Relaxed crystal structures

Ag2Nb2S5 (P-3m1), relaxed in r2SCAN+rVV10:
{"group": "P-3m1", "cell": {"a": 3.382, "c": 17.276}, "sites": [["Ag", "2d", "1/3", "2/3", 0.0994], ["Nb", "2d", "1/3", "2/3", 0.3127], ["S", "1a", 0, 0, 0], ["S", "2c", 0, 0, 0.222], ["S", "2c", 0, 0, 0.4001]]}

Ag2Nb2S5 (P21/m), relaxed in r2SCAN+rVV10:
{"group": "P2_1/m", "cell": {"a": 7.688, "b": 3.333, "c": 15.275, "beta": 120.4}, "sites": [["Ag", "2e", 0.5416, 0.75, 0.2412], ["Ag", "2e", 0.6149, 0.25, 0.4251], ["Nb", "2e", 0.9342, 0.25, 0.1018], ["Nb", "2e", 0.013, 0.75, 0.3082], ["S", "2e", 0.1968, 0.25, 0.0402], ["S", "2e", 0.1922, 0.75, 0.2133], ["S", "2e", 0.7231, 0.75, 0.1293], ["S", "2e", 0.2801, 0.25, 0.4115], ["S", "2e", 0.8487, 0.25, 0.3627]]}

Ag2Nb2S5 (C2/m), relaxed in r2SCAN+rVV10:
{"group": "C2/m", "cell": {"a": 15.041, "b": 3.332, "c": 15.13, "beta": 112.59}, "sites": [["Ag", "4i", 0.4816, 0, 0.7561], ["Ag", "4i", 0.9426, 0, 0.5841], ["Nb", "4i", 0.278, 0, 0.8909], ["Nb", "4i", 0.7374, 0, 0.686], ["S", "4i", 0.1571, 0, 0.9769], ["S", "4i", 0.6542, 0, 0.7973], ["S", "4i", 0.8765, 0, 0.8432], ["S", "4i", 0.1129, 0, 0.6014], ["S", "4i", 0.3212, 0, 0.6212]]}

Ag2Nb2S5 (P21/m), relaxed in r2SCAN+rVV10:
{"group": "P2_1/m", "cell": {"a": 7.723, "b": 3.355, "c": 51.636, "beta": 93.71}, "sites": [["Ag", "2e", 0.3149, 0.75, 0.0545], ["Ag", "2e", 0.1916, 0.25, 0.1195], ["Ag", "2e", 0.1146, 0.75, 0.1706], ["Ag", "2e", 0.0389, 0.25, 0.2267], ["Ag", "2e", 0.9272, 0.75, 0.2917], ["Ag", "2e", 0.452, 0.75, 0.2994], ["Ag", "2e", 0.4705, 0.25, 0.4316], ["Ag", "2e", 0.9689, 0.25, 0.4318], ["Nb", "2e", 0.8399, 0.25, 0.0258], ["Nb", "2e", 0.7236, 0.75, 0.0788], ["Nb", "2e", 0.6374, 0.25, 0.1326], ["Nb", "2e", 0.5588, 0.75, 0.1871], ["Nb", "2e", 0.4809, 0.25, 0.2406], ["Nb", "2e", 0.1871, 0.25, 0.3595], ["Nb", "2e", 0.6937, 0.75, 0.3667], ["Nb", "2e", 0.2486, 0.75, 0.4965], ["S", "2e", 0.157, 0.25, 0.0108], ["S", "2e", -0.0095, 0.75, 0.0552], ["S", "2e", 0.8872, 0.25, 0.1057], ["S", "2e", 0.8057, 0.75, 0.159], ["S", "2e", 0.7306, 0.25, 0.2128], ["S", "2e", 0.6073, 0.75, 0.0318], ["S", "2e", 0.4936, 0.25, 0.0877], ["S", "2e", 0.4119, 0.75, 0.1426], ["S", "2e", 0.3327, 0.25, 0.1967], ["S", "2e", 0.659, 0.75, 0.2659], ["S", "2e", 0.2508, 0.75, 0.2521], ["S", "2e", 0.1763, 0.75, 0.3225], ["S", "2e", 1.0198, 0.75, 0.3846], ["S", "2e", 0.38, 0.75, 0.3843], ["S", "2e", 0.4996, 0.25, 0.3421], ["S", "2e", 0.8613, 0.25, 0.3415], ["S", "2e", 0.7082, 0.25, 0.4036], ["S", "2e", 0.2325, 0.25, 0.4595], ["S", "2e", 0.0788, 0.25, 0.5213], ["S", "2e", 0.4396, 0.25, 0.5213]]}

AgNbS2 (P-6m2), relaxed in r2SCAN+rVV10:
{"group": "P-6m2", "cell": {"a": 3.327, "c": 7.865}, "sites": [["Nb", "1a", 0, 0, 0], ["S", "2h", "1/3", "2/3", 0.1972], ["Ag", "1d", "1/3", "2/3", 0.5]]}

Ag2Nb2S5 (Cmcm), relaxed in r2SCAN+rVV10:
{"group": "Cmcm", "cell": {"a": 3.295, "b": 25.961, "c": 8.427}, "sites": [["Ag", "4a", 0, 0, 0], ["Ag", "4c", 0, 0.905, 0.25], ["Nb", "4c", 0, 0.2372, 0.25], ["Nb", "4c", 0, 0.6238, 0.25], ["S", "8f", 0, 0.0885, 0.0551], ["S", "8f", 0, 0.6985, 0.0687], ["S", "4c", 0, 0.8066, 0.25]]}

Ag2Nb2S5 (P21/m), relaxed in r2SCAN+rVV10:
{"group": "P2_1/m", "cell": {"a": 7.846, "b": 3.347, "c": 52.37, "beta": 98.11}, "sites": [["Ag", "2e", 0.3956, 0.75, 0.0489], ["Ag", "2e", 0.4083, 0.25, 0.1052], ["Ag", "2e", 0.4342, 0.75, 0.1593], ["Ag", "2e", 0.4733, 0.25, 0.2223], ["Ag", "2e", 0.4986, 0.75, 0.2728], ["Ag", "2e", 1.0117, 0.75, 0.3107], ["Ag", "2e", 0.9325, 0.25, 0.4323], ["Ag", "2e", 0.4391, 0.25, 0.4324], ["Nb", "2e", 0.9, 0.25, 0.0301], ["Nb", "2e", 0.9011, 0.75, 0.0868], ["Nb", "2e", 0.9252, 0.25, 0.142], ["Nb", "2e", 0.9561, 0.75, 0.1975], ["Nb", "2e", 0.9867, 0.25, 0.2524], ["Nb", "2e", 0.6162, 0.25, 0.3615], ["Nb", "2e", 0.1278, 0.75, 0.3691], ["Nb", "2e", 0.747, 0.75, 0.4967], ["S", "2e", 0.1732, 0.25, 0.0058], ["S", "2e", 0.0947, 0.75, 0.0542], ["S", "2e", 0.6983, 0.75, 0.0457], ["S", "2e", 0.1067, 0.25, 0.1075], ["S", "2e", 0.7088, 0.25, 0.1026], ["S", "2e", 0.1339, 0.75, 0.1622], ["S", "2e", 0.7364, 0.75, 0.1586], ["S", "2e", 0.1651, 0.25, 0.2177], ["S", "2e", 0.7673, 0.25, 0.2141], ["S", "2e", 0.1952, 0.75, 0.2733], ["S", "2e", 0.7974, 0.75, 0.269], ["S", "2e", 0.5834, 0.75, 0.3266], ["S", "2e", 0.4622, 0.75, 0.3869], ["S", "2e", 0.8218, 0.75, 0.3867], ["S", "2e", 0.9213, 0.25, 0.3448], ["S", "2e", 0.2811, 0.25, 0.3443], ["S", "2e", 0.1611, 0.25, 0.4057], ["S", "2e", 0.7124, 0.25, 0.4601], ["S", "2e", 0.5896, 0.25, 0.5212], ["S", "2e", 0.9503, 0.25, 0.5212]]}

Ag2Nb2S5 (Pnma), relaxed in r2SCAN+rVV10:
{"group": "Pnma", "cell": {"a": 26.516, "b": 3.328, "c": 7.567}, "sites": [["Ag", "4c", 0.1153, 0.75, 0.2927], ["Ag", "4c", 0.2267, 0.25, 0.1693], ["Nb", "4c", 0.0504, 0.25, 0.8277], ["Nb", "4c", 0.1529, 0.75, 0.6898], ["S", "4c", 0.0203, 0.25, 0.1566], ["S", "4c", 0.1072, 0.75, 0.9708], ["S", "4c", 0.0625, 0.75, 0.5868], ["S", "4c", 0.2079, 0.25, 0.8477], ["S", "4c", 0.1753, 0.25, 0.4591]]}

Ag2Nb2S5 (Pmm2), relaxed in r2SCAN+rVV10:
{"group": "Pmm2", "cell": {"a": 3.336, "b": 10.66, "c": 5.804}, "sites": [["Ag", "2g", 0, 0.3565, 0], ["Nb", "1a", 0, 0, 0.1953], ["Nb", "1c", 0.5, 0, 0.6688], ["S", "1d", 0.5, 0.5, 0.1688], ["S", "2g", 0, 0.1424, 0.8493], ["S", "2h", 0.5, 0.1488, 0.349]]}

Ag2Nb2S5 (Pnma), relaxed in r2SCAN+rVV10:
{"group": "Pnma", "cell": {"a": 7.579, "b": 3.326, "c": 27.154}, "sites": [["Ag", "4c", 0.2929, 0.75, 0.1127], ["Ag", "4c", 0.1664, 0.25, 0.2188], ["Nb", "4c", 0.828, 0.25, 0.0493], ["Nb", "4c", 0.6907, 0.75, 0.1495], ["S", "4c", 0.1566, 0.25, 0.0199], ["S", "4c", 0.9709, 0.75, 0.1046], ["S", "4c", 0.5876, 0.75, 0.0613], ["S", "4c", 0.8499, 0.25, 0.2022], ["S", "4c", 0.4603, 0.25, 0.1715]]}

Ag2Nb2S5 (Pmc21), relaxed in r2SCAN+rVV10:
{"group": "Pmc2_1", "cell": {"a": 3.327, "b": 7.566, "c": 26.538}, "sites": [["Ag", "2b", 0.5, 0.1561, 0.107], ["Ag", "2a", 0, 0.021, 0.2314], ["Ag", "2b", 0.5, 0.9259, 0.3273], ["Ag", "2a", 0, 0.5601, 0.8816], ["Nb", "2a", 0, 0.6899, 0.0482], ["Nb", "2b", 0.5, 0.5563, 0.1532], ["Nb", "2a", 0, 0.4505, 0.2577], ["Nb", "2b", 0.5, 0.0448, 0.9487], ["S", "2a", 0, 0.0184, 0.0192], ["S", "2b", 0.5, 0.8332, 0.1051], ["S", "2b", 0.5, 0.4514, 0.0612], ["S", "2a", 0, 0.7157, 0.2047], ["S", "2a", 0, 0.3197, 0.1714], ["S", "2b", 0.5, 0.6083, 0.312], ["S", "2b", 0.5, 0.2225, 0.2815], ["S", "2b", 0.5, 0.7115, 0.9775], ["S", "2a", 0, 0.8949, 0.891], ["S", "2a", 0, 0.2807, 0.9364]]}

Ag2Nb2S5 (Pnma), relaxed in r2SCAN+rVV10:
{"group": "Pnma", "cell": {"a": 29.076, "b": 3.326, "c": 7.481}, "sites": [["Ag", "4c", 0.1331, 0.75, 0.5113], ["Ag", "4c", 0.2307, 0.25, 0.6107], ["Nb", "4c", 0.064, 0.25, 0.984], ["Nb", "4c", 0.1601, 0.75, 0.0935], ["S", "4c", 0.9873, 0.25, 0.1638], ["S", "4c", 0.081, 0.75, 0.2245], ["S", "4c", 0.1128, 0.75, 0.8222], ["S", "4c", 0.1827, 0.25, 0.3248], ["S", "4c", 0.2091, 0.25, 0.9306]]}

Ag2Nb2S5 (Pnma), relaxed in r2SCAN:
{"group": "Pnma", "cell": {"a": 27.081, "b": 3.342, "c": 7.564}, "sites": [["Ag", "4c", 0.1182, 0.75, 0.3032], ["Ag", "4c", 0.2283, 0.25, 0.189], ["Nb", "4c", 0.0514, 0.25, 0.8352], ["Nb", "4c", 0.1534, 0.75, 0.7076], ["S", "4c", 0.0178, 0.25, 0.1589], ["S", "4c", 0.1059, 0.75, 0.9844], ["S", "4c", 0.0658, 0.75, 0.5962], ["S", "4c", 0.2068, 0.25, 0.8671], ["S", "4c", 0.1757, 0.25, 0.4764]]}
